Relaxed structures: Pnma CoB(001) on Pmn21 Cu2ZnSiS4(010)

6 cells of CoB(001) on 2 of Cu2ZnSiS4(010), with [010] along [001]; the film is strained by +0.3% and −4.9% in the plane and +2.0% along its normal. The learned potential PET-MAD placed the film on the substrate, for up to three pairs of terminations. DFT then relaxed up to 6 Å on each side of the interface, with the rest of the substrate held and the rest of the film rigid, and the same atoms of each slab alone.

The interface (72 B, 72 Co, 24 Cu, 48 S, 12 Si and 12 Zn atoms), relaxed in r2SCAN+rVV10:
240
Lattice="6.0986 0 0 0 14.566 0 0 0 43.2" pbc="T T F"
S 0.712 1.728 6.795
S 0.714 5.562 6.793
S 0.712 9.011 6.795
S 0.714 12.845 6.793
Cu 2.787 1.819 7.484
Cu 2.786 5.462 7.487
Cu 2.787 9.102 7.484
Cu 2.786 12.745 7.487
S 4.014 0 7.814
S 4.014 7.283 7.814
Si 0.075 0.003 7.879
Si 0.075 7.286 7.879
Zn 0.134 3.647 8.017
Zn 0.134 10.93 8.017
S 3.852 3.641 8.156
S 3.852 10.924 8.156
S 0.755 0.004 9.929
S 0.755 7.287 9.929
Zn 3.095 0.002 9.974
Zn 3.095 7.285 9.974
S 0.959 3.643 10.198
Si 3.098 3.643 10.156
S 0.959 10.926 10.198
Si 3.098 10.927 10.156
Cu 6.093 1.79 11.113
Cu 6.092 5.499 11.111
Cu 6.093 9.073 11.113
Cu 6.092 12.782 11.111
S 3.828 1.901 11.175
S 3.828 5.387 11.174
S 3.828 9.184 11.175
S 3.828 12.67 11.174
S 0.771 1.729 13.274
Cu 3.031 1.84 13.317
Cu 3.031 5.443 13.317
S 0.771 5.554 13.274
S 0.771 9.012 13.274
Cu 3.031 9.123 13.317
Cu 3.031 12.726 13.317
S 0.771 12.837 13.274
Si 0.045 0 14.32
S 4.003 0 14.256
Si 0.045 7.283 14.32
S 4.003 7.283 14.256
Zn 0.037 3.642 14.439
Zn 0.037 10.925 14.439
S 3.802 3.642 14.487
S 3.802 10.925 14.487
S 0.752 0 16.334
S 0.752 7.283 16.334
Zn 3.087 0 16.382
Zn 3.087 7.283 16.382
Si 3.094 3.642 16.501
Si 3.094 10.925 16.501
S 0.954 3.642 16.565
S 0.954 10.925 16.565
Cu 6.08 1.802 17.504
S 3.82 1.912 17.547
S 3.82 5.37 17.547
Cu 6.08 5.481 17.504
Cu 6.08 9.085 17.504
S 3.82 9.195 17.547
S 3.82 12.653 17.547
Cu 6.08 12.764 17.504
S 0.75 12.777 19.643
S 0.738 1.734 19.652
Cu 2.989 1.93 19.687
Cu 3.03 5.436 19.717
S 0.76 5.547 19.665
S 0.793 9.021 19.661
Cu 3.056 9.091 19.704
Cu 2.99 12.738 19.656
S 3.96 0.034 20.498
Si 6.088 14.524 20.612
Si 0.075 7.301 20.723
S 4.023 7.27 20.67
S 3.878 10.96 20.73
Zn 6.088 3.647 20.813
S 3.747 3.643 20.993
Zn 0.114 10.886 20.976
S 0.692 14.433 22.613
Zn 2.976 14.414 22.553
S 0.81 7.284 22.722
Si 3.209 10.942 22.74
Zn 3.141 7.48 22.813
S 0.831 3.606 22.963
Si 2.993 3.575 23.005
S 1.149 10.753 23.071
S 4.222 9.377 23.751
S 3.897 12.697 23.761
Cu 0.159 1.647 23.946
S 3.57 1.638 23.942
S 3.566 5.459 24.01
Cu 0.274 5.504 24.161
Cu 0.312 8.832 24.623
Cu 0.195 13.783 24.77
B 3.329 12.323 25.681
Co 1.966 1.088 25.788
Co 4.721 1.099 25.824
Co 2.113 5.83 25.781
B 0.314 6.843 25.804
Co 4.706 10.588 25.786
Co 1.828 10.683 25.787
B 0.299 2.237 25.87
Co 4.666 5.814 25.869
B 0.254 11.935 25.873
B 3.334 7.465 26.096
B 3.341 2.679 26.168
B 0.332 4.902 26.439
B 0.263 9.655 26.634
B 3.341 4.502 26.734
Co 5.009 8.132 26.734
Co 1.647 8.155 26.674
B 3.305 9.385 26.662
Co 1.745 13.02 26.654
Co 4.893 12.994 26.716
B 3.327 14.313 26.657
B 0.282 14.514 26.679
Co 1.654 3.363 26.761
Co 5.032 3.376 26.779
B 1.821 0.193 27.668
B 4.84 0.195 27.684
B 1.82 5.076 27.726
B 1.806 9.923 27.674
B 4.829 9.899 27.703
Co 3.321 11.31 27.738
Co 0.287 1.604 27.783
Co 3.33 1.609 27.816
B 4.852 5.074 27.772
Co 0.293 6.439 27.781
Co 3.324 6.47 27.833
Co 0.258 11.314 27.763
B 1.781 2.646 28.746
B 4.886 2.651 28.745
Co 3.327 4.032 28.721
Co 0.291 4.082 28.731
B 1.781 7.502 28.737
B 4.879 7.505 28.737
Co 0.285 8.924 28.692
Co 3.315 8.895 28.668
B 1.796 12.351 28.696
B 4.848 12.353 28.712
Co 0.286 13.772 28.678
Co 3.324 13.755 28.673
Co 1.802 0.888 29.737
Co 4.858 0.888 29.734
B 0.282 2.309 29.736
B 3.33 2.289 29.733
Co 1.804 5.756 29.75
Co 4.858 5.756 29.747
B 0.282 7.174 29.738
B 3.329 7.169 29.733
Co 1.804 10.604 29.723
Co 4.845 10.599 29.726
B 0.277 12.022 29.71
B 3.324 12.006 29.69
Co 1.804 3.335 30.676
Co 4.853 3.335 30.676
B 0.28 4.728 30.691
B 3.329 4.728 30.691
Co 1.804 8.191 30.676
Co 4.853 8.191 30.676
B 0.28 9.584 30.691
B 3.329 9.584 30.691
Co 1.804 13.046 30.676
Co 4.853 13.046 30.676
B 0.28 14.439 30.691
B 3.329 14.439 30.691
B 1.804 0.206 31.704
B 4.853 0.206 31.704
Co 0.28 1.6 31.714
Co 3.329 1.6 31.714
B 1.804 5.062 31.704
B 4.853 5.062 31.704
Co 0.28 6.456 31.714
Co 3.329 6.456 31.714
B 1.804 9.917 31.704
B 4.853 9.917 31.704
Co 0.28 11.311 31.714
Co 3.329 11.311 31.714
Co 0.279 4.033 32.646
Co 3.328 4.033 32.646
Co 0.279 8.888 32.646
Co 3.328 8.888 32.646
Co 0.279 13.743 32.646
Co 3.328 13.743 32.646
B 1.804 2.634 32.66
B 4.853 2.634 32.66
B 1.804 7.489 32.66
B 4.853 7.489 32.66
B 1.804 12.345 32.66
B 4.853 12.345 32.66
Co 1.803 0.894 33.666
Co 4.852 0.894 33.666
B 0.279 2.283 33.657
B 3.328 2.283 33.657
Co 1.803 5.75 33.666
Co 4.852 5.75 33.666
B 0.279 7.138 33.657
B 3.328 7.138 33.657
Co 1.803 10.605 33.666
Co 4.852 10.605 33.666
B 0.279 11.994 33.657
B 3.328 11.994 33.657
Co 1.803 3.343 34.569
Co 4.853 3.343 34.569
Co 1.803 8.198 34.569
Co 4.853 8.198 34.569
Co 1.803 13.054 34.569
Co 4.853 13.054 34.569
B 0.279 4.752 34.65
B 3.328 4.752 34.65
B 0.279 9.607 34.65
B 3.328 9.607 34.65
B 0.279 14.463 34.65
B 3.328 14.463 34.65
B 1.803 0.26 35.711
B 4.853 0.26 35.711
Co 0.279 1.625 35.685
Co 3.328 1.625 35.685
B 1.803 5.115 35.711
B 4.853 5.115 35.711
Co 0.279 6.48 35.685
Co 3.328 6.48 35.685
B 1.803 9.971 35.711
B 4.853 9.971 35.711
Co 0.279 11.336 35.685
Co 3.328 11.336 35.685
B 1.803 2.592 36.468
B 4.852 2.592 36.468
Co 0.278 3.932 36.463
Co 3.327 3.932 36.463
B 1.803 7.448 36.468
B 4.852 7.448 36.468
Co 0.278 8.787 36.463
Co 3.327 8.787 36.463
B 1.803 12.303 36.468
B 4.852 12.303 36.468
Co 0.278 13.643 36.463
Co 3.327 13.643 36.463

The strained slab of Pnma CoB(001) alone (72 B and 72 Co atoms), relaxed in r2SCAN+rVV10:
144
Lattice="6.0986 0 0 0 14.566 0 0 0 24" pbc="T T F"
B 3.322 1.859 6.733
B 0.273 4.176 6.736
B 3.322 6.715 6.733
B 0.273 9.031 6.736
B 3.322 11.57 6.733
B 0.273 13.886 6.736
Co 1.572 0.866 6.773
Co 5.072 0.866 6.773
B 0.273 2.414 6.783
Co 1.572 5.721 6.773
Co 5.072 5.721 6.773
B 0.273 7.27 6.783
Co 1.572 10.577 6.773
Co 5.072 10.577 6.773
B 0.273 12.125 6.783
B 3.322 0.01 7.382
Co 1.972 3.279 7.412
Co 4.673 3.279 7.412
B 3.322 4.865 7.382
Co 1.972 8.134 7.412
Co 4.673 8.134 7.412
B 3.322 9.72 7.382
Co 1.972 12.989 7.412
Co 4.673 12.989 7.412
B 1.79 0.178 8.577
B 4.855 0.178 8.577
B 1.79 5.033 8.577
B 4.855 5.033 8.577
B 1.79 9.889 8.577
B 4.855 9.889 8.577
Co 0.273 1.639 8.667
Co 3.322 1.61 8.682
Co 0.273 6.494 8.667
Co 3.322 6.465 8.682
Co 0.273 11.35 8.667
Co 3.322 11.32 8.682
B 1.8 2.679 9.536
B 4.845 2.679 9.536
Co 0.273 4.088 9.492
Co 3.322 4.072 9.504
B 1.8 7.534 9.536
B 4.845 7.534 9.536
Co 0.273 8.943 9.492
Co 3.322 8.928 9.504
B 1.8 12.39 9.536
B 4.845 12.39 9.536
Co 0.273 13.798 9.492
Co 3.322 13.783 9.504
B 0.273 2.346 10.546
B 0.273 7.201 10.546
B 0.273 12.056 10.546
Co 1.799 0.915 10.578
Co 4.846 0.915 10.578
B 3.322 2.342 10.58
Co 1.799 5.771 10.578
Co 4.846 5.771 10.578
B 3.322 7.197 10.579
Co 1.799 10.626 10.578
Co 4.846 10.626 10.578
B 3.322 12.052 10.58
Co 1.797 3.344 11.504
Co 4.847 3.344 11.504
B 0.274 4.737 11.52
B 3.323 4.737 11.52
Co 1.797 8.199 11.504
Co 4.847 8.199 11.504
B 0.274 9.592 11.52
B 3.323 9.592 11.52
Co 1.797 13.054 11.504
Co 4.847 13.054 11.504
B 0.274 14.448 11.52
B 3.323 14.448 11.52
B 1.798 0.215 12.532
B 4.847 0.215 12.532
Co 0.273 1.609 12.543
Co 3.323 1.609 12.543
B 1.798 5.07 12.532
B 4.847 5.07 12.532
Co 0.273 6.464 12.543
Co 3.323 6.464 12.543
B 1.798 9.926 12.532
B 4.847 9.926 12.532
Co 0.273 11.32 12.543
Co 3.323 11.32 12.543
B 1.798 2.642 13.489
B 4.847 2.642 13.489
Co 0.273 4.042 13.475
Co 3.322 4.042 13.475
B 1.798 7.498 13.489
B 4.847 7.498 13.489
Co 0.273 8.897 13.475
Co 3.322 8.897 13.475
B 1.798 12.353 13.489
B 4.847 12.353 13.489
Co 0.273 13.752 13.475
Co 3.322 13.752 13.475
Co 1.796 0.903 14.495
Co 4.846 0.903 14.495
B 0.273 2.292 14.485
B 3.322 2.292 14.485
Co 1.796 5.758 14.495
Co 4.846 5.758 14.495
B 0.273 7.147 14.485
B 3.322 7.147 14.485
Co 1.796 10.613 14.495
Co 4.846 10.613 14.495
B 0.273 12.002 14.485
B 3.322 12.002 14.485
Co 1.797 3.352 15.397
Co 4.846 3.352 15.397
Co 1.797 8.207 15.397
Co 4.846 8.207 15.397
Co 1.797 13.062 15.397
Co 4.846 13.062 15.397
B 0.273 4.761 15.479
B 3.322 4.761 15.479
B 0.273 9.616 15.479
B 3.322 9.616 15.479
B 0.273 14.471 15.479
B 3.322 14.471 15.479
B 1.797 0.269 16.539
B 4.846 0.269 16.539
Co 0.272 1.634 16.513
Co 3.322 1.634 16.513
B 1.797 5.124 16.539
B 4.846 5.124 16.539
Co 0.272 6.489 16.513
Co 3.322 6.489 16.513
B 1.797 9.979 16.539
B 4.846 9.979 16.539
Co 0.272 11.345 16.513
Co 3.322 11.345 16.513
B 1.797 2.601 17.296
B 4.846 2.601 17.296
Co 0.272 3.941 17.291
Co 3.321 3.941 17.291
B 1.797 7.456 17.296
B 4.846 7.456 17.296
Co 0.272 8.796 17.291
Co 3.321 8.796 17.291
B 1.797 12.312 17.296
B 4.846 12.312 17.296
Co 0.272 13.651 17.291
Co 3.321 13.651 17.291

The interface (72 B, 72 Co, 24 Cu, 48 S, 12 Si and 12 Zn atoms), relaxed in r2SCAN+rVV10:
240
Lattice="6.0986 0 0 0 14.566 0 0 0 43.2" pbc="T T F"
S 0.712 1.728 6.723
S 0.714 5.562 6.722
S 0.712 9.011 6.723
S 0.714 12.845 6.722
Cu 2.787 1.819 7.413
Cu 2.786 5.462 7.416
Cu 2.787 9.102 7.413
Cu 2.786 12.745 7.416
S 4.014 0 7.742
S 4.014 7.283 7.742
Si 0.075 0.003 7.807
Si 0.075 7.286 7.807
Zn 0.134 3.647 7.945
Zn 0.134 10.93 7.945
S 3.852 3.641 8.084
S 3.852 10.924 8.084
S 0.755 0.004 9.857
Zn 3.095 0.002 9.902
S 0.755 7.287 9.857
Zn 3.095 7.285 9.902
S 0.959 3.643 10.127
Si 3.098 3.643 10.085
S 0.959 10.926 10.127
Si 3.098 10.927 10.085
Cu 6.093 1.79 11.041
Cu 6.092 5.499 11.039
Cu 6.093 9.073 11.041
Cu 6.092 12.782 11.039
S 3.828 1.901 11.104
S 3.828 5.387 11.102
S 3.828 9.184 11.104
S 3.828 12.67 11.102
S 0.771 1.729 13.202
Cu 3.031 1.84 13.245
Cu 3.031 5.443 13.245
S 0.771 5.554 13.202
S 0.771 9.012 13.202
Cu 3.031 9.123 13.245
Cu 3.031 12.726 13.245
S 0.771 12.837 13.202
Si 0.045 0 14.248
S 4.003 0 14.184
Si 0.045 7.283 14.248
S 4.003 7.283 14.184
Zn 0.037 3.642 14.367
S 3.802 3.642 14.416
Zn 0.037 10.925 14.367
S 3.802 10.925 14.416
S 0.752 0 16.262
Zn 3.087 0 16.311
S 0.752 7.283 16.262
Zn 3.087 7.283 16.311
Si 3.094 3.642 16.429
Si 3.094 10.925 16.429
S 0.954 3.642 16.493
S 0.954 10.925 16.493
Cu 6.08 1.802 17.432
Cu 6.08 5.481 17.432
Cu 6.08 9.085 17.432
Cu 6.08 12.764 17.432
S 3.82 1.912 17.476
S 3.82 5.37 17.476
S 3.82 9.195 17.476
S 3.82 12.653 17.476
S 0.756 1.711 19.601
Cu 3.028 1.785 19.638
Cu 2.981 5.381 19.606
S 0.726 5.52 19.586
S 0.726 9.049 19.593
Cu 2.968 9.122 19.578
Cu 3.029 12.733 19.617
S 0.77 12.793 19.605
S 3.942 7.268 20.436
Si 6.073 7.285 20.55
S 4.013 14.526 20.608
S 3.82 10.886 20.714
Si 0.064 14.528 20.655
Zn 0.007 3.607 20.798
S 3.759 3.617 20.807
Zn 0.057 10.936 20.906
Zn 2.953 7.34 22.503
S 0.681 7.327 22.554
S 0.796 0.008 22.662
Si 3.135 10.889 22.718
Si 3.064 3.646 22.836
Zn 3.115 14.396 22.763
S 0.92 3.639 22.944
S 1.046 11.001 23.037
S 3.864 5.507 23.61
S 3.901 1.858 23.69
S 3.69 9.105 23.782
S 4.046 12.448 23.828
Cu 0.049 5.566 23.905
Cu 0.033 1.817 24.107
Cu 0.191 12.903 24.268
Cu 5.831 8.147 24.428
Co 4.432 6.129 25.705
B 2.981 9.744 25.656
Co 1.343 11.093 25.728
B 5.97 0.14 25.759
Co 4.394 1.448 25.776
B 5.953 9.788 25.843
Co 4.518 11.214 25.821
B 1.41 13.835 25.787
B 2.913 0.054 25.917
B 2.917 4.919 25.935
B 5.984 4.901 25.87
Co 1.395 6.28 25.909
Co 1.43 1.292 25.97
B 1.435 9.267 26.467
B 1.399 4.48 26.621
B 4.454 4.363 26.652
B 4.426 9.434 26.707
B 4.449 14.23 26.672
Co 6.047 3.129 26.775
Co 2.862 3.159 26.82
Co 2.966 8.019 26.778
Co 5.92 8.045 26.786
Co 2.922 12.876 26.801
Co 5.99 12.955 26.755
Co 5.902 0.816 27.717
B 4.441 2.216 27.748
Co 5.933 5.651 27.745
Co 2.865 10.51 27.674
Co 5.981 10.514 27.729
B 1.384 11.911 27.746
Co 2.966 0.825 27.776
B 1.394 2.095 27.816
Co 2.932 5.698 27.764
B 1.381 7.045 27.765
B 4.446 7.022 27.772
B 4.445 11.871 27.751
Co 1.385 8.801 28.741
B 2.912 12.25 28.742
B 5.97 12.27 28.73
B 5.965 2.542 28.772
B 2.92 2.555 28.787
Co 1.39 3.931 28.761
Co 4.446 3.943 28.763
B 2.916 7.437 28.766
B 5.963 7.407 28.757
Co 4.441 8.813 28.754
Co 4.453 13.637 28.752
Co 1.388 13.661 28.797
B 2.926 0.091 29.73
B 5.957 0.094 29.727
Co 1.386 1.49 29.725
Co 4.446 1.511 29.724
B 2.912 4.954 29.731
B 5.968 4.953 29.731
Co 1.391 6.363 29.711
Co 4.44 6.357 29.715
B 2.909 9.816 29.712
B 5.965 9.814 29.727
Co 1.387 11.211 29.702
Co 4.436 11.216 29.701
Co 2.915 3.211 30.745
Co 5.964 3.211 30.745
B 1.391 4.604 30.73
B 4.441 4.604 30.73
Co 2.915 8.066 30.745
Co 5.964 8.066 30.745
B 1.391 9.459 30.73
B 4.441 9.459 30.73
Co 2.915 12.921 30.745
Co 5.964 12.921 30.745
B 1.391 14.315 30.73
B 4.441 14.315 30.73
Co 2.915 0.784 31.683
Co 5.964 0.784 31.683
B 1.391 2.177 31.699
B 4.441 2.177 31.699
Co 2.915 5.639 31.683
Co 5.964 5.639 31.683
B 1.391 7.033 31.699
B 4.441 7.033 31.699
Co 2.915 10.495 31.683
Co 5.964 10.495 31.683
B 1.391 11.888 31.699
B 4.441 11.888 31.699
B 2.915 2.52 32.703
B 5.964 2.52 32.703
Co 1.39 3.909 32.685
Co 4.44 3.909 32.685
B 2.915 7.375 32.703
B 5.964 7.375 32.703
Co 1.39 8.764 32.685
Co 4.44 8.764 32.685
B 2.915 12.231 32.703
B 5.964 12.231 32.703
Co 1.39 13.619 32.685
Co 4.44 13.619 32.685
Co 1.39 1.488 33.635
Co 4.439 1.488 33.635
Co 1.39 6.344 33.635
Co 4.439 6.344 33.635
Co 1.39 11.199 33.635
Co 4.439 11.199 33.635
B 2.914 0.13 33.661
B 5.964 0.13 33.661
B 2.914 4.986 33.661
B 5.964 4.986 33.661
B 2.914 9.841 33.661
B 5.964 9.841 33.661
Co 2.915 3.256 34.64
Co 5.964 3.256 34.64
B 1.39 4.591 34.643
B 4.439 4.591 34.643
Co 2.915 8.111 34.64
Co 5.964 8.111 34.64
B 1.39 9.446 34.643
B 4.439 9.446 34.643
Co 2.915 12.967 34.64
Co 5.964 12.967 34.64
B 1.39 14.302 34.643
B 4.439 14.302 34.643
Co 2.913 0.825 35.595
Co 5.963 0.825 35.595
Co 2.913 5.681 35.595
Co 5.963 5.681 35.595
Co 2.913 10.536 35.595
Co 5.963 10.536 35.595
B 1.389 1.98 36.059
B 4.438 1.98 36.059
B 1.389 6.835 36.059
B 4.438 6.835 36.059
B 1.389 11.691 36.059
B 4.438 11.691 36.059
Co 1.391 3.866 36.512
Co 4.441 3.866 36.512
Co 1.391 8.721 36.512
Co 4.441 8.721 36.512
Co 1.391 13.577 36.512
Co 4.441 13.577 36.512
B 2.914 2.613 36.559
B 5.963 2.613 36.559
B 2.914 7.468 36.559
B 5.963 7.468 36.559
B 2.914 12.323 36.559
B 5.963 12.323 36.559

The strained slab of Pnma CoB(001) alone (72 B and 72 Co atoms), relaxed in r2SCAN+rVV10:
144
Lattice="6.0986 0 0 0 14.566 0 0 0 24" pbc="T T F"
B 2.892 0.042 6.629
B 5.961 0.042 6.629
B 2.91 4.913 6.63
B 5.943 4.913 6.631
B 4.426 9.017 6.646
B 2.89 9.772 6.605
B 5.963 9.772 6.606
Co 1.377 1.234 6.72
Co 4.426 1.45 6.674
B 4.426 4.098 6.745
Co 4.426 6.142 6.702
Co 1.377 6.269 6.683
Co 4.426 10.986 6.698
Co 1.377 11.125 6.676
B 1.377 13.763 6.74
B 1.377 9.207 7.275
B 4.426 14.19 7.348
B 1.377 4.465 7.359
Co 2.85 3.145 7.542
Co 6.002 3.145 7.542
Co 2.982 8.011 7.54
Co 5.87 8.011 7.54
Co 2.968 12.847 7.543
Co 5.885 12.847 7.543
Co 2.939 0.804 8.539
Co 5.914 0.803 8.539
Co 2.882 5.664 8.537
Co 5.971 5.664 8.537
B 1.377 7.023 8.542
Co 2.871 10.511 8.527
Co 5.982 10.511 8.527
B 1.377 11.895 8.544
B 1.377 2.08 8.565
B 4.426 2.191 8.554
B 4.426 6.961 8.586
B 4.426 11.78 8.574
B 2.905 2.55 9.538
B 5.947 2.55 9.538
Co 1.377 3.9 9.529
B 2.904 7.408 9.541
B 5.949 7.408 9.54
Co 1.377 8.774 9.516
B 2.897 12.256 9.535
B 5.955 12.256 9.535
Co 4.426 13.608 9.532
Co 4.426 3.932 9.565
Co 4.426 8.768 9.584
Co 1.377 13.638 9.564
B 2.91 0.07 10.516
B 5.943 0.07 10.516
Co 1.377 1.464 10.496
Co 4.426 1.475 10.504
B 2.895 4.925 10.517
B 5.959 4.925 10.517
Co 1.377 6.33 10.499
Co 4.426 6.319 10.504
B 2.896 9.781 10.516
B 5.958 9.781 10.516
Co 1.377 11.182 10.5
Co 4.426 11.174 10.5
Co 2.902 3.178 11.531
Co 5.951 3.178 11.531
B 1.378 4.571 11.516
B 4.427 4.571 11.516
Co 2.902 8.034 11.531
Co 5.951 8.034 11.531
B 1.378 9.427 11.516
B 4.427 9.427 11.516
Co 2.902 12.889 11.531
Co 5.951 12.889 11.531
B 1.378 14.282 11.516
B 4.427 14.282 11.516
Co 2.901 0.751 12.469
Co 5.951 0.751 12.469
B 1.378 2.145 12.485
B 4.427 2.145 12.485
Co 2.901 5.607 12.469
Co 5.951 5.607 12.469
B 1.378 7 12.485
B 4.427 7 12.485
Co 2.901 10.462 12.469
Co 5.951 10.462 12.469
B 1.378 11.855 12.485
B 4.427 11.855 12.485
B 2.902 2.487 13.489
B 5.951 2.487 13.489
Co 1.377 3.876 13.471
Co 4.426 3.876 13.471
B 2.902 7.343 13.489
B 5.951 7.343 13.489
Co 1.377 8.731 13.471
Co 4.426 8.731 13.471
B 2.902 12.198 13.489
B 5.951 12.198 13.489
Co 1.377 13.587 13.471
Co 4.426 13.587 13.471
B 2.901 0.098 14.447
B 5.95 0.098 14.447
Co 1.377 1.456 14.421
Co 4.426 1.456 14.421
B 2.901 4.953 14.447
B 5.95 4.953 14.447
Co 1.377 6.311 14.421
Co 4.426 6.311 14.421
B 2.901 9.809 14.447
B 5.95 9.809 14.447
Co 1.377 11.166 14.421
Co 4.426 11.166 14.421
Co 2.901 3.224 15.426
Co 5.95 3.224 15.426
B 1.376 4.559 15.429
B 4.425 4.559 15.429
Co 2.901 8.079 15.426
Co 5.95 8.079 15.426
B 1.376 9.414 15.429
B 4.425 9.414 15.429
Co 2.901 12.934 15.426
Co 5.95 12.934 15.426
B 1.376 14.269 15.429
B 4.425 14.269 15.429
Co 2.9 0.793 16.381
Co 5.949 0.793 16.381
Co 2.9 5.648 16.381
Co 5.949 5.648 16.381
Co 2.9 10.503 16.381
Co 5.949 10.503 16.381
B 1.375 1.948 16.845
B 4.425 1.948 16.845
B 1.375 6.803 16.845
B 4.425 6.803 16.845
B 1.375 11.658 16.845
B 4.425 11.658 16.845
B 2.901 2.58 17.345
B 5.95 2.58 17.345
Co 1.378 3.833 17.298
Co 4.427 3.833 17.298
B 2.901 7.435 17.345
B 5.95 7.435 17.345
Co 1.378 8.689 17.298
Co 4.427 8.689 17.298
B 2.901 12.291 17.345
B 5.95 12.291 17.345
Co 1.378 13.544 17.298
Co 4.427 13.544 17.298
